Relaxed structures from a DFT study of these cases:
- tetrakis(dimethylamido)hafnium adsorbed on a full inhibitor layer of butanoic acid (bound by nPrCOOH + OH* → C4H7O2* + H2O; 3.4 per nm²) on amorphous SiO2 with 4.1 OH per nm²
- the reaction O-H* + Hf(NMe2)4 → O-Hf(NMe2)3* + HNMe2 (Hf(NMe2)4 = tetrakis(dimethylamido)hafnium) at a full inhibitor layer of butanoic acid (bound by nPrCOOH + OH* → C4H7O2* + H2O; 3.4 per nm²) on amorphous SiO2 with 4.1 OH per nm²
- the reaction [C4H7O2]* + Hf(NMe2)4 → NMe2* + [C4H7O2]Hf(NMe2)3 (Hf(NMe2)4 = tetrakis(dimethylamido)hafnium) at a full inhibitor layer of butanoic acid (bound by nPrCOOH + OH* → C4H7O2* + H2O; 3.4 per nm²) on amorphous SiO2 with 4.1 OH per nm²
- tetrakis(dimethylamido)hafnium adsorbed on a full inhibitor layer of butanoic acid (bound by nPrCOOH + OH* → C4H7O2* + H2O; 3.4 per nm²), less one molecule per cell, on amorphous SiO2 with 4.1 OH per nm²
- the reaction O-H* + Hf(NMe2)4 → O-Hf(NMe2)3* + HNMe2 (Hf(NMe2)4 = tetrakis(dimethylamido)hafnium) at a full inhibitor layer of butanoic acid (bound by nPrCOOH + OH* → C4H7O2* + H2O; 3.4 per nm²), less one molecule per cell, on amorphous SiO2 with 4.1 OH per nm²
- the reaction [C4H7O2]* + Hf(NMe2)4 → NMe2* + [C4H7O2]Hf(NMe2)3 (Hf(NMe2)4 = tetrakis(dimethylamido)hafnium) at a full inhibitor layer of butanoic acid (bound by nPrCOOH + OH* → C4H7O2* + H2O; 3.4 per nm²), less one molecule per cell, on amorphous SiO2 with 4.1 OH per nm²

They can include metastable forms and reference structures, such as a clean host or a free molecule. Learned potentials proposed many of the starting structures, and made any amorphous part.

A slab (C28H66HfN4O65Si29), relaxed in r2SCAN+rVV10 with the first 34 atoms held:
193
Lattice="12.0481 0 0 -0.1842 12.0409 0 0 0 30" pbc="T T F"
H 6.495 8.504 6
H 1.397 2.37 6.221
H 5.891 4.253 6.189
H 11.44 11.547 6.236
O 0.269 11.591 6.618
O 0.771 2.226 6.933
O 8.161 3.645 7.092
H 10.633 4.226 7.212
Si 6.606 3.958 7.436
Si 6.571 8.685 7.449
Si 0.771 0.764 7.654
O 7.192 10.182 7.744
H 2.94 4.14 7.884
Si 9.444 3.98 8.027
O 5.941 2.668 8.148
O 7.549 7.546 8.092
O 5.076 8.57 8.086
O 2.237 0.405 8.21
O 6.488 5.182 8.481
O 9.145 0.083 8.704
O 11.695 0.874 8.784
O 9.067 5.368 8.81
O 3.884 10.753 8.875
O 9.703 2.679 8.951
Si 7.654 6.183 8.968
Si 7.948 10.878 9.001
Si 3.326 0.06 9.346
Si 10.2 1.178 9.301
Si 4.285 9.267 9.312
O 8.806 9.659 9.647
O 2.968 8.441 9.835
O 6.863 11.426 10.101
O 5.329 9.28 10.562
O 2.308 11.819 10.685
Si 3.011 4.311 9.33
O 3.004 5.902 9.488
O 4.472 1.165 9.664
Si 5.361 2.52 9.666
O 4.376 3.748 9.987
O 1.792 3.617 10.144
O 7.307 6.478 10.512
Si 2.846 7.034 10.601
O 6.533 2.645 10.802
O 10.324 1.075 10.901
Si 9.209 9.49 11.215
O 1.409 6.807 11.327
O 11.737 3.25 11.546
O 10.684 10.051 11.476
O 4.131 7.048 11.602
Si 1.307 3.327 11.662
O 9.024 7.977 11.727
Si 7.107 11.474 11.713
O 9.055 3.167 11.815
Si 10.468 2.331 11.908
Si 4.973 8.414 11.933
Si 7.591 2.439 12.012
Si 7.673 7.102 11.95
Si 2.012 0.306 12.127
O 7.917 0.868 12.063
O 8.196 10.373 12.098
O 1.995 1.942 12.188
O 0.311 11.875 12.342
O 6.416 7.975 12.52
O 1.68 4.58 12.651
O 5.883 11.253 12.749
Si 1.158 6.126 12.788
Si 11.439 10.631 12.781
O 3.979 9.269 12.878
O 8.007 5.936 12.996
O 0.305 9.385 13.245
O 2.738 11.632 13.257
O 10.72 1.812 13.401
O 11.692 6.118 13.396
O 7.137 2.822 13.521
H 9.289 3.837 13.707
O 1.909 7.18 13.785
O 10.416 11.247 13.901
Si 3.348 10.299 13.966
Si 1.126 8.517 14.342
H 1.02 2.021 14.384
Si 5.917 11.336 14.393
Si 10.299 0.702 14.494
Si 8.539 5.7 14.502
H 3.584 2.129 14.63
O 9.304 4.275 14.567
O 6.186 0.821 14.848
O 8.763 1.018 14.839
Si 7.385 1.892 14.861
Si 11.24 6.574 14.915
O 9.643 6.829 14.918
O 2.255 9.524 14.883
O 4.53 10.749 14.947
O 7.122 10.381 14.957
H 0.054 3.223 15.204
H 2.262 4.086 15.34
O -0.018 7.942 15.341
C 0.851 2.491 15.357
O 7.178 5.824 15.417
H 4.561 5.744 15.633
C 3.354 2.26 15.691
O 11.184 0.857 15.857
C 2.124 3.14 15.872
O 11.688 5.389 15.935
H 3.204 1.267 16.126
H 4.234 2.693 16.172
O 7.264 2.826 16.158
H 7.192 8.273 16.23
C 0.295 1.44 16.261
H 4.957 7.318 16.293
H 8.852 8.791 16.275
C 7.464 10.348 16.297
C 4.691 6.292 16.57
C 7.869 8.976 16.725
C 7.179 5.627 16.762
H 2.568 6.699 16.773
H 1.976 3.391 16.923
O 7.43 11.334 16.98
H -0.124 10.465 17.058
H 3.575 9.395 17.176
O 0.798 1.089 17.299
C 11.463 5.196 17.286
O 8.213 5.433 17.358
C 5.816 5.652 17.378
C 3.392 6.294 17.366
H 10.211 10.775 17.368
H 4.804 11.532 17.411
C 7.267 2.49 17.52
H 10.336 6.947 17.534
H 9.028 1.346 17.607
H 5.571 4.601 17.58
H 9.268 3.073 17.722
O 11.547 4.087 17.724
H 3.119 5.281 17.675
C 11.128 10.339 17.803
H -0.015 7.116 17.929
H 1.957 9.254 17.874
H 10.95 9.255 17.912
C 11.167 6.452 18.05
C 2.934 9.737 18.005
N 2.807 11.177 18.023
C 8.629 2.256 18.072
O 6.232 2.497 18.115
H 4.23 0.835 18.246
C 7.897 8.778 18.234
C 4.107 11.787 18.222
H 3.48 6.904 18.269
H 5.923 6.111 18.364
H 8.276 7.772 18.432
H 5.768 8.353 18.411
H 2.963 2.377 18.62
H 8.611 9.476 18.671
H 6.21 10.002 18.826
C 6.536 8.966 18.89
H 3.374 9.344 18.94
N 11.49 10.954 19.053
H 4.582 11.465 19.166
Hf 1.269 11.887 19.231
H 1.959 3.612 19.38
C 10.832 6.243 19.519
C 8.642 2.146 19.589
C 2.537 2.694 19.575
H 10.042 5.492 19.597
H 10.657 1.34 19.667
H 9.528 11.188 19.819
H 8.103 1.242 19.887
H 10.572 3.074 19.906
H 10.412 7.18 19.898
H 6.573 8.691 19.946
H 8.084 2.988 20.009
H 0.4 4.894 20.024
C 10.064 2.134 20.128
C 10.502 10.743 20.079
N 1.717 1.653 20.152
H 3.379 2.968 20.231
H 0.779 6.604 20.292
H 10.325 9.669 20.266
C -0.009 5.847 20.358
H 0.627 9.095 20.38
N 1.73 10.797 20.92
H 10.832 11.187 21.02
H 10.075 1.983 21.208
H 2.178 8.738 21.166
C 1.318 9.43 21.156
C 1.192 2.037 21.441
H 0.53 2.912 21.375
H 11.769 5.745 21.41
H 3.205 0.184 21.757
H 0.621 1.216 21.879
C 2.679 11.205 21.936
H 3.565 10.55 21.951
H 2 2.293 22.145
H 0.816 9.316 22.132
H 2.237 11.161 22.945

A slab (C28H66HfN4O65Si29), relaxed in r2SCAN+rVV10 with the first 34 atoms held:
193
Lattice="12.0481 0 0 -0.1842 12.0409 0 0 0 30" pbc="T T F"
H 6.495 8.504 6
H 1.397 2.37 6.221
H 5.891 4.253 6.189
H 11.44 11.547 6.236
O 0.269 11.591 6.618
O 0.771 2.226 6.933
O 8.161 3.645 7.092
H 10.633 4.226 7.212
Si 6.606 3.958 7.436
Si 6.571 8.685 7.449
Si 0.771 0.764 7.654
O 7.192 10.182 7.744
H 2.94 4.14 7.884
Si 9.444 3.98 8.027
O 5.941 2.668 8.148
O 7.549 7.546 8.092
O 5.076 8.57 8.086
O 2.237 0.405 8.21
O 6.488 5.182 8.481
O 9.145 0.083 8.704
O 11.695 0.874 8.784
O 9.067 5.368 8.81
O 3.884 10.753 8.875
O 9.703 2.679 8.951
Si 7.654 6.183 8.968
Si 7.948 10.878 9.001
Si 3.326 0.06 9.346
Si 10.2 1.178 9.301
Si 4.285 9.267 9.312
O 8.806 9.659 9.647
O 2.968 8.441 9.835
O 6.863 11.426 10.101
O 5.329 9.28 10.562
O 2.308 11.819 10.685
Si 3.017 4.298 9.328
O 3.028 5.893 9.46
O 4.47 1.162 9.656
Si 5.357 2.511 9.657
O 4.381 3.742 9.991
O 1.802 3.603 10.149
O 7.308 6.453 10.516
Si 2.86 7.022 10.57
O 6.539 2.607 10.768
O 10.338 1.11 10.904
Si 9.174 9.478 11.227
O 1.411 6.789 11.267
O 11.731 3.292 11.547
O 10.638 10.039 11.534
O 4.13 7.036 11.589
O 9.028 3.192 11.746
Si 1.301 3.317 11.665
O 9.011 7.958 11.738
Si 7.093 11.497 11.713
Si 10.444 2.389 11.902
Si 4.989 8.39 11.925
Si 7.6 2.447 11.974
Si 7.683 7.052 11.96
Si 1.983 0.286 12.129
O 7.95 0.87 12.076
O 8.121 10.334 12.095
O 1.956 1.925 12.211
O 0.283 11.843 12.307
O 6.418 7.919 12.526
O 1.706 4.58 12.638
Si 1.176 6.122 12.727
O 5.841 11.358 12.739
Si 11.38 10.666 12.829
O 4.032 9.247 12.904
O 8.038 5.871 12.995
O 2.74 11.586 13.219
O 11.699 6.115 13.309
O 10.696 1.871 13.401
O 7.042 2.838 13.445
O 0.202 9.411 13.374
O 1.897 7.201 13.719
O 10.278 11.317 13.864
Si 3.35 10.279 13.957
Si 1.116 8.505 14.352
Si 5.873 11.408 14.382
Si 10.207 0.774 14.463
Si 8.511 5.676 14.523
O 9.092 4.187 14.74
Si 7.304 2.004 14.821
H 2.053 2.614 14.781
Si 11.277 6.504 14.835
O 7.156 10.475 14.831
O 6.151 0.873 14.911
O 8.697 1.154 14.9
O 9.69 6.747 14.893
O 2.288 9.469 14.885
O 4.513 10.778 14.953
O 0.683 11.949 15.184
H 3.659 2.997 15.401
O 7.164 6.081 15.391
H 4.734 6.662 15.45
O 0.033 7.823 15.371
H 9.365 9.491 15.432
H 9.549 4.011 15.586
C 2.62 2.826 15.69
O 11.688 5.23 15.78
C 0.344 0.691 15.943
O 11.078 1.01 15.85
H 8.175 8.346 15.94
O 7.017 3.012 16.06
H 2.232 3.761 16.11
C 7.545 10.303 16.121
C 8.639 9.293 16.225
H 2.961 0.781 16.283
H 4.526 5.183 16.373
C 4.607 6.269 16.461
H 2.461 6.544 16.508
C 2.511 1.688 16.694
C 7.144 6.107 16.746
C 11.272 4.933 17.047
O 7.011 10.881 17.036
C 1.06 1.383 17.061
C 3.342 6.845 17.08
H 3.37 7.937 17.098
H 11.07 10.343 17.092
O 10.545 3.987 17.22
H 0.496 2.277 17.335
C 5.839 6.594 17.3
C 6.78 2.826 17.399
O 8.121 5.811 17.394
H 5.944 7.685 17.402
H 3.073 1.927 17.599
C 9.299 9.202 17.591
H 2.201 10.556 17.593
H 4.354 11.762 17.6
H 7.508 0.897 17.735
H 8.753 2.134 17.711
H 11.781 6.859 17.728
H 9.826 8.246 17.65
C 10.268 10.351 17.837
H 9.759 11.316 17.777
H 1.014 0.699 17.922
O 5.863 3.406 17.911
C 7.747 1.911 18.083
C 11.83 5.83 18.103
H 3.209 6.497 18.109
H 0.858 5.617 18.159
H 5.753 6.193 18.312
H 8.527 9.182 18.365
H 3.33 4.096 18.744
C 2.287 10.499 18.691
C 4.347 11.719 18.697
H 10.73 10.281 18.824
H 2.799 9.552 18.922
H 1.748 3.344 18.991
H 4.955 10.848 18.985
H 5.038 0.576 19.065
H 1.276 10.443 19.105
N 3.001 11.635 19.235
H 10.084 5.797 19.337
C 2.615 3.764 19.512
C 11.166 5.708 19.463
H 10.813 1.091 19.601
C 7.688 1.996 19.602
H 7.665 4.161 19.734
H 11.93 2.448 19.766
H 9.272 3.451 19.813
H 6.654 1.86 19.93
H 11.35 4.712 19.873
H 8.261 1.16 20.014
H 11.471 7.778 20.034
C 8.235 3.316 20.127
H 2.265 4.661 20.053
C 11.499 1.598 20.3
N 3.204 2.8 20.414
H 5.116 3.701 20.393
C 11.684 6.776 20.417
H 0.719 6.698 20.551
Hf 2.516 0.885 20.657
N 0.48 0.708 20.789
H 11.087 11.046 20.937
H 10.884 2.001 21.119
C 4.344 3.376 21.104
H 8.197 3.356 21.217
H 11.218 6.69 21.399
C 11.772 11.654 21.549
H 4.05 4.253 21.701
H 4.288 10.572 21.668
H 4.792 2.645 21.782
H 0.508 10.992 21.927
N 3.357 0.159 22.349
H 11.194 12.015 22.414
C 4.041 11.077 22.604
H 4.982 11.391 23.081
H 2.334 1.716 23.333
H 3.571 10.342 23.275
C 2.994 0.869 23.559
H 3.876 1.278 24.076
H 2.462 0.221 24.273

A slab (C28H66HfN4O65Si29), relaxed in r2SCAN+rVV10 with the first 34 atoms held:
193
Lattice="12.0481 0 0 -0.1842 12.0409 0 0 0 30" pbc="T T F"
H 6.495 8.504 6
H 1.397 2.37 6.221
H 5.891 4.253 6.189
H 11.44 11.547 6.236
O 0.269 11.591 6.618
O 0.771 2.226 6.933
O 8.161 3.645 7.092
H 10.633 4.226 7.212
Si 6.606 3.958 7.436
Si 6.571 8.685 7.449
Si 0.771 0.764 7.654
O 7.192 10.182 7.744
H 2.94 4.14 7.884
Si 9.444 3.98 8.027
O 5.941 2.668 8.148
O 7.549 7.546 8.092
O 5.076 8.57 8.086
O 2.237 0.405 8.21
O 6.488 5.182 8.481
O 9.145 0.083 8.704
O 11.695 0.874 8.784
O 9.067 5.368 8.81
O 3.884 10.753 8.875
O 9.703 2.679 8.951
Si 7.654 6.183 8.968
Si 7.948 10.878 9.001
Si 3.326 0.06 9.346
Si 10.2 1.178 9.301
Si 4.285 9.267 9.312
O 8.806 9.659 9.647
O 2.968 8.441 9.835
O 6.863 11.426 10.101
O 5.329 9.28 10.562
O 2.308 11.819 10.685
Si 3.015 4.296 9.33
O 3.021 5.893 9.458
O 4.47 1.162 9.656
Si 5.358 2.512 9.657
O 4.381 3.743 9.991
O 1.803 3.6 10.154
O 7.306 6.454 10.516
Si 2.859 7.021 10.569
O 6.542 2.611 10.766
O 10.337 1.105 10.905
Si 9.179 9.477 11.225
O 1.411 6.79 11.268
O 10.647 10.031 11.529
O 11.732 3.283 11.554
O 4.134 7.03 11.582
Si 1.301 3.313 11.67
O 9.014 7.957 11.733
Si 7.095 11.491 11.714
O 9.033 3.183 11.756
Si 10.447 2.379 11.912
Si 4.987 8.387 11.922
Si 7.599 2.446 11.975
Si 7.682 7.056 11.957
Si 1.981 0.283 12.129
O 7.941 0.869 12.079
O 8.132 10.337 12.095
O 1.956 1.921 12.218
O 0.283 11.835 12.302
O 6.417 7.923 12.524
O 1.701 4.579 12.643
Si 1.173 6.121 12.727
O 5.848 11.332 12.743
Si 11.385 10.655 12.827
O 4.021 9.236 12.898
O 8.041 5.881 12.995
O 2.738 11.578 13.214
O 11.695 6.127 13.306
O 10.708 1.858 13.412
O 7.038 2.84 13.444
O 0.208 9.402 13.375
O 1.901 7.193 13.721
O 10.287 11.302 13.868
Si 3.346 10.271 13.951
Si 1.119 8.495 14.354
Si 5.873 11.394 14.385
Si 10.214 0.757 14.47
Si 8.512 5.672 14.521
O 9.087 4.181 14.715
Si 7.309 1.998 14.813
Si 11.28 6.5 14.839
O 6.158 0.864 14.896
O 8.701 1.143 14.893
H 2.216 2.512 14.872
O 9.693 6.739 14.915
O 2.287 9.464 14.889
O 7.156 10.464 14.867
O 4.507 10.77 14.945
O 0.707 11.995 15.158
O 7.167 6.078 15.391
H 4.71 6.675 15.433
O 0.044 7.811 15.378
H 3.752 2.921 15.637
H 9.557 3.995 15.56
C 2.692 2.741 15.829
O 11.733 5.224 15.761
O 11.069 0.963 15.877
H 9.437 9.871 15.915
C 0.347 0.676 15.959
H 8.41 8.484 16.01
O 7.025 2.988 16.069
H 2.258 3.675 16.203
H 4.571 5.118 16.234
C 7.398 10.316 16.195
H 2.978 0.697 16.442
C 4.595 6.197 16.409
H 2.438 6.375 16.443
C 8.587 9.46 16.474
C 7.124 6.061 16.743
C 2.511 1.606 16.828
O 10.49 3.907 17.048
C 11.329 4.773 16.975
O 6.699 10.841 17.029
C 1.041 1.313 17.123
C 3.297 6.651 17.059
H 3.278 7.737 17.193
C 5.803 6.519 17.286
H 3.273 10.469 17.346
H 0.485 2.202 17.43
C 6.802 2.725 17.4
O 8.085 5.743 17.403
H 5.887 7.609 17.418
H 7.753 0.865 17.528
H 10.984 8.821 17.681
H 3.017 1.843 17.767
H 8.819 2.24 17.762
O 5.86 3.229 17.944
H 0.132 6.454 17.916
H 9.903 7.431 17.865
H 0.96 0.6 17.955
C 7.834 1.838 18.027
H 3.168 6.191 18.044
C 8.891 9.332 17.956
H 1.01 4.969 18.136
C -0.005 5.389 18.133
C 10.102 8.449 18.21
H 5.702 6.087 18.283
C 3.665 10.688 18.349
H 4.188 11.644 18.303
H 9.047 10.332 18.371
H 8.016 8.925 18.471
H 1.375 9.212 18.502
H 4.409 9.911 18.585
H 10.673 0.352 18.998
H 11.507 10.942 19.014
H 10.339 8.403 19.275
N 2.611 10.728 19.338
H 2.946 3.552 19.353
H 10.302 5.464 19.379
C 1.896 9.47 19.438
C 7.68 1.673 19.532
C 11.352 5.172 19.47
H 6.668 1.326 19.748
H 1.361 2.83 19.714
H 11.354 4.105 19.707
H 2.567 8.632 19.685
C 11.018 11.681 19.655
H 8.358 0.878 19.855
H 7.3 3.755 20.011
C 2.348 3.049 20.131
H 8.998 3.294 20.102
H 1.132 9.511 20.232
H 10.249 11.152 20.243
C 7.979 2.953 20.303
H 4.952 2.595 20.427
H -0.07 7.037 20.376
N 0.112 0.307 20.502
N 2.987 1.838 20.593
C -0.015 5.964 20.576
H 1.041 5.7 20.662
Hf 1.94 12.037 20.72
H 10.961 2.025 20.794
H 2.216 3.772 20.953
C 4.29 2.125 21.166
C 11.511 1.266 21.372
H 7.881 2.797 21.379
H 4.768 1.205 21.518
H 11.561 5.779 21.543
H 3.404 9.54 21.922
H 0.197 1.8 21.987
H 4.212 2.809 22.026
H 10.788 0.79 22.052
N 2.445 11.294 22.555
C 3.128 10.054 22.846
H 2.504 9.369 23.443
H 4.053 10.227 23.42
H 1.8 0.921 23.533
C 2.095 12.005 23.765
H 3.169 0.187 24.374
H 1.4 11.433 24.4

A slab (C28H66HfN4O65Si29), relaxed in r2SCAN+rVV10 with the first 34 atoms held:
193
Lattice="12.0481 0 0 -0.1842 12.0409 0 0 0 30" pbc="T T F"
H 6.495 8.504 6
H 1.397 2.37 6.221
H 5.891 4.253 6.189
H 11.44 11.547 6.236
O 0.269 11.591 6.618
O 0.771 2.226 6.933
O 8.161 3.645 7.092
H 10.633 4.226 7.212
Si 6.606 3.958 7.436
Si 6.571 8.685 7.449
Si 0.771 0.764 7.654
O 7.192 10.182 7.744
H 2.94 4.14 7.884
Si 9.444 3.98 8.027
O 5.941 2.668 8.148
O 7.549 7.546 8.092
O 5.076 8.57 8.086
O 2.237 0.405 8.21
O 6.488 5.182 8.481
O 9.145 0.083 8.704
O 11.695 0.874 8.784
O 9.067 5.368 8.81
O 3.884 10.753 8.875
O 9.703 2.679 8.951
Si 7.654 6.183 8.968
Si 7.948 10.878 9.001
Si 3.326 0.06 9.346
Si 10.2 1.178 9.301
Si 4.285 9.267 9.312
O 8.806 9.659 9.647
O 2.968 8.441 9.835
O 6.863 11.426 10.101
O 5.329 9.28 10.562
O 2.308 11.819 10.685
Si 3.012 4.3 9.321
O 3.073 5.897 9.413
O 4.475 1.158 9.655
Si 5.347 2.515 9.652
O 4.365 3.735 9.995
O 1.79 3.636 10.15
Si 2.863 7.01 10.529
O 7.372 6.377 10.573
O 6.517 2.643 10.774
O 10.281 1.065 10.908
O 1.38 6.779 11.138
Si 9.182 9.453 11.225
O 11.697 3.232 11.481
O 10.666 9.973 11.518
Si 1.256 3.318 11.649
O 4.114 7.022 11.573
O 9.026 3.188 11.684
Si 7.097 11.476 11.705
O 8.98 7.952 11.763
Si 10.417 2.359 11.884
Si 4.96 8.393 11.906
Si 7.591 2.487 11.959
Si 7.67 7.026 12.042
Si 1.946 0.294 12.115
O 7.831 0.892 12.135
O 8.193 10.386 12.09
O 1.932 1.936 12.2
O 0.243 11.842 12.241
O 6.383 7.934 12.496
O 1.54 4.617 12.611
Si 1.065 6.179 12.602
O 5.837 11.163 12.67
Si 11.363 10.663 12.803
O 3.964 9.229 12.867
O 11.573 6.336 13.098
O 2.68 11.567 13.204
O 7.94 6.034 13.307
O 10.624 1.9 13.413
H 3.852 5.02 13.367
O 0.18 9.449 13.433
O 7.168 2.981 13.456
O 1.864 7.206 13.592
O 10.255 11.328 13.825
Si 3.302 10.263 13.931
H 4.427 3.552 14.141
C 4.123 4.586 14.328
H 6.085 5.341 14.259
H 4.505 7.292 14.315
Si 1.111 8.475 14.323
Si 5.82 11.378 14.29
Si 10.171 0.764 14.45
O 6.02 0.927 14.501
Si 7.237 1.942 14.698
Si 11.18 6.565 14.675
O 9.684 7.054 14.848
O 8.652 1.165 14.896
H 3.223 4.556 14.946
Si 8.191 6.379 14.937
O 2.282 9.427 14.882
O 7.149 10.649 14.94
O 4.468 10.792 14.901
O 0.854 0.109 15.014
C 5.25 5.386 14.956
C 4.869 6.832 15.238
O 7.187 7.638 15.299
O 0.102 7.709 15.344
O 11.46 5.096 15.359
O 0.759 3.346 15.603
C 5.932 7.763 15.783
O 10.99 0.875 15.897
C 0.509 4.484 15.895
H 5.6 4.928 15.879
H 4.032 6.894 15.934
C 0.244 0.488 15.981
O 6.946 2.767 16.073
O 8.164 5.337 16.131
H 9.031 9.624 16.112
H 2.113 5.767 16.336
C 7.353 10.91 16.26
H 4.116 2.621 16.419
O 5.67 8.672 16.53
H 4.959 1.098 16.6
C 8.616 10.35 16.814
H 9.147 3.265 16.851
C 1.291 5.298 16.888
H 11.763 9.9 16.881
H 9.303 11.206 16.853
O 6.597 11.642 16.861
C 4.803 2.065 17.074
C 6.077 2.848 17.073
H 10.436 6.313 17.112
H 1.887 0.357 17.246
H 0.678 6.121 17.244
C 0.816 0.529 17.362
H 11.284 2.826 17.609
H 4.663 5.295 17.627
H 10.285 7.986 17.604
H 1.327 9.924 17.594
H 0.668 1.527 17.773
C 0.269 10.098 17.803
N 9.242 3.284 17.865
H 2.883 4.242 17.902
H 10.938 4.542 17.921
H 7.963 1.583 17.965
O 6.341 3.622 17.978
C 10.43 6.968 17.98
H 1.33 3.49 18.066
C 1.829 4.46 18.057
H 4.225 6.941 18.116
H 7.95 8.798 18.12
H 9.67 1.239 18.201
C 10.661 3.523 18.169
C 8.491 9.741 18.211
C 0.036 11.516 18.3
H 3.178 1.638 18.394
C 8.877 1.965 18.406
Hf 7.902 5.247 18.361
C 4.792 6.043 18.407
H 11.428 6.941 18.442
H 11.014 11.701 18.436
C 4.229 1.917 18.483
H -0.058 9.366 18.542
H 9.507 9.488 18.517
N 6.178 6.356 18.629
H 4.745 11.937 18.83
N 9.419 6.534 18.912
H 4.254 2.884 18.99
H 5.777 8.365 19.144
H 6.819 10.806 19.107
H 10.826 3.373 19.234
C 4.974 0.877 19.307
H 4.316 5.655 19.323
C 7.868 10.598 19.301
H 0.499 11.651 19.281
H 6.029 1.14 19.414
C 1.627 5.151 19.399
H 2.054 6.156 19.399
H 8.385 11.555 19.408
H 8.736 2.053 19.482
H 0.564 5.244 19.635
C 6.227 7.458 19.576
H 7.248 7.695 19.865
H 2.1 4.589 20.207
C 9.662 7.119 20.215
H 9.617 8.218 20.191
H 4.55 0.797 20.309
N 7.849 4.511 20.315
H 7.939 10.078 20.259
H 5.75 4.465 20.396
H 5.669 7.212 20.494
H 10.665 6.858 20.589
H 9.908 4.492 20.727
H 8.928 6.768 20.939
C 6.615 4.165 20.987
H 6.533 3.08 21.173
C 8.964 4.153 21.157
H 9.04 3.065 21.337
H 6.542 4.657 21.971
H 8.877 4.615 22.154

A slab (C26H59HfN3O65Si29), relaxed in r2SCAN+rVV10 with the first 34 atoms held:
183
Lattice="12.0481 0 0 -0.1842 12.0409 0 0 0 30" pbc="T T F"
H 6.495 8.504 6
H 1.397 2.37 6.221
H 5.891 4.253 6.189
H 11.44 11.547 6.235
O 0.269 11.591 6.618
O 0.771 2.226 6.933
O 8.161 3.645 7.092
H 10.633 4.226 7.212
Si 6.606 3.958 7.436
Si 6.571 8.685 7.449
Si 0.771 0.764 7.654
O 7.192 10.182 7.744
H 2.94 4.14 7.884
Si 9.444 3.98 8.027
O 5.941 2.668 8.148
O 7.549 7.546 8.092
O 5.076 8.57 8.086
O 2.237 0.405 8.21
O 6.488 5.182 8.481
O 9.145 0.083 8.704
O 11.695 0.874 8.784
O 9.067 5.368 8.81
O 3.884 10.753 8.875
O 9.703 2.679 8.951
Si 7.654 6.183 8.968
Si 7.948 10.878 9.001
Si 3.326 0.06 9.346
Si 10.2 1.178 9.301
Si 4.285 9.267 9.312
O 8.806 9.659 9.647
O 2.968 8.441 9.835
O 6.863 11.426 10.101
O 5.329 9.28 10.562
O 2.308 11.819 10.685
Si 3.002 4.301 9.324
O 3.023 5.897 9.439
O 4.474 1.163 9.657
Si 5.35 2.521 9.662
O 4.363 3.744 9.988
O 1.782 3.62 10.144
O 7.356 6.399 10.554
Si 2.845 7.019 10.554
O 6.505 2.656 10.808
O 10.286 1.062 10.909
O 1.377 6.793 11.21
Si 9.208 9.467 11.214
O 11.702 3.219 11.503
O 10.699 9.979 11.485
Si 1.262 3.307 11.649
O 4.121 7.023 11.57
O 9.025 3.174 11.715
O 9 7.962 11.739
Si 7.108 11.468 11.706
Si 10.418 2.343 11.904
Si 4.965 8.394 11.905
Si 7.585 2.479 11.998
Si 7.681 7.052 12.001
Si 1.978 0.297 12.128
O 7.827 0.885 12.128
O 8.234 10.403 12.085
O 1.959 1.937 12.197
O 0.279 11.841 12.273
O 6.397 7.945 12.489
O 1.563 4.596 12.619
Si 1.082 6.154 12.671
O 5.87 11.122 12.687
Si 11.4 10.64 12.782
O 3.96 9.22 12.864
H 3.993 4.892 13.155
O 7.981 6.015 13.212
O 11.61 6.237 13.241
O 2.72 11.578 13.217
O 10.642 1.869 13.425
O 0.226 9.417 13.376
O 7.189 2.933 13.517
O 1.883 7.19 13.653
O 10.328 11.29 13.838
Si 3.331 10.264 13.939
H 4.515 3.437 13.995
C 4.187 4.47 14.141
H 6.133 5.259 14.213
H 4.491 7.193 14.233
Si 1.128 8.483 14.337
Si 5.88 11.311 14.314
Si 10.216 0.722 14.471
O 6.087 0.854 14.551
H 3.245 4.438 14.686
Si 7.288 1.888 14.763
Si 8.22 6.32 14.823
Si 11.189 6.584 14.794
O 8.687 1.083 14.895
C 5.255 5.28 14.855
O 9.674 7.071 14.854
O 2.285 9.456 14.886
O 7.198 10.528 14.931
O 4.514 10.739 14.912
O 1.024 0.647 15.085
C 4.849 6.717 15.15
O 7.172 7.504 15.274
O 0.094 7.781 15.373
O 11.378 5.215 15.661
H 1.908 5.742 15.669
C 5.906 7.628 15.73
H 5.544 4.806 15.788
H 4.006 6.765 15.842
O 11 0.787 15.919
O 8.204 5.146 15.882
C 0.298 0.673 16.05
H 8.974 9.297 16.134
O 6.983 2.661 16.172
H 4.193 1.95 16.297
C 7.399 10.707 16.269
C 0.303 4.587 16.371
O 5.651 8.5 16.519
C 1.55 5.385 16.64
H 11.745 10.074 16.565
O 0.135 3.45 16.711
H 5.368 0.78 16.803
C 8.638 10.085 16.808
H 9.392 10.884 16.77
H 2.695 3.606 16.944
O 6.647 11.408 16.905
C 5.961 2.775 17.043
C 4.912 1.72 17.095
H 3.599 5.092 17.142
H 1.274 6.294 17.184
H 9.912 2.599 17.341
C 2.644 4.613 17.364
H 1.237 9.927 17.414
H 1.826 0.457 17.451
C 0.743 0.567 17.474
H 9.749 7.222 17.516
C 0.168 10.107 17.552
H 8.894 1.193 17.71
O 5.986 3.753 17.771
Hf 8.196 4.756 17.929
H 11.434 6.851 17.903
H 0.498 1.517 17.956
H 5.318 6.01 18.03
C 9.386 2.075 18.147
H 11.806 9.277 18.129
H 3.502 11.527 18.097
C 8.514 9.573 18.246
C -0.084 11.443 18.229
C 10.4 6.777 18.273
H 7.818 8.729 18.252
H 10.89 11.623 18.327
H 3.218 1.995 18.423
C 4.22 1.568 18.459
H 9.491 9.168 18.504
N 10.016 5.42 18.567
H 10.167 1.706 18.835
N 8.454 2.95 18.813
C 4.152 0.101 18.872
C 2.478 4.544 18.875
H 5.611 7.493 18.931
C 5.732 6.402 18.959
H 4.968 11.738 19.03
N 7.126 6.033 19.116
H 4.765 2.141 19.212
H 1.649 3.894 19.157
H 10.346 7.414 19.171
H 7.098 10.919 19.211
H 0.322 11.437 19.245
H 3.385 4.16 19.339
H 11.925 4.96 19.323
H 2.289 5.537 19.292
C 8.127 10.585 19.317
H 8.766 11.471 19.282
H 7.142 1.449 19.513
C 10.868 4.879 19.601
H 10.633 3.832 19.787
H 5.118 6.017 19.787
H 3.396 12.021 19.794
C 7.74 2.301 19.881
C 7.638 6.621 20.341
H 7.554 7.718 20.331
H 8.242 10.135 20.305
H 7.062 3.003 20.371
H 8.683 6.358 20.497
H 8.425 1.896 20.643
H 10.754 5.428 20.552
H 7.067 6.268 21.213
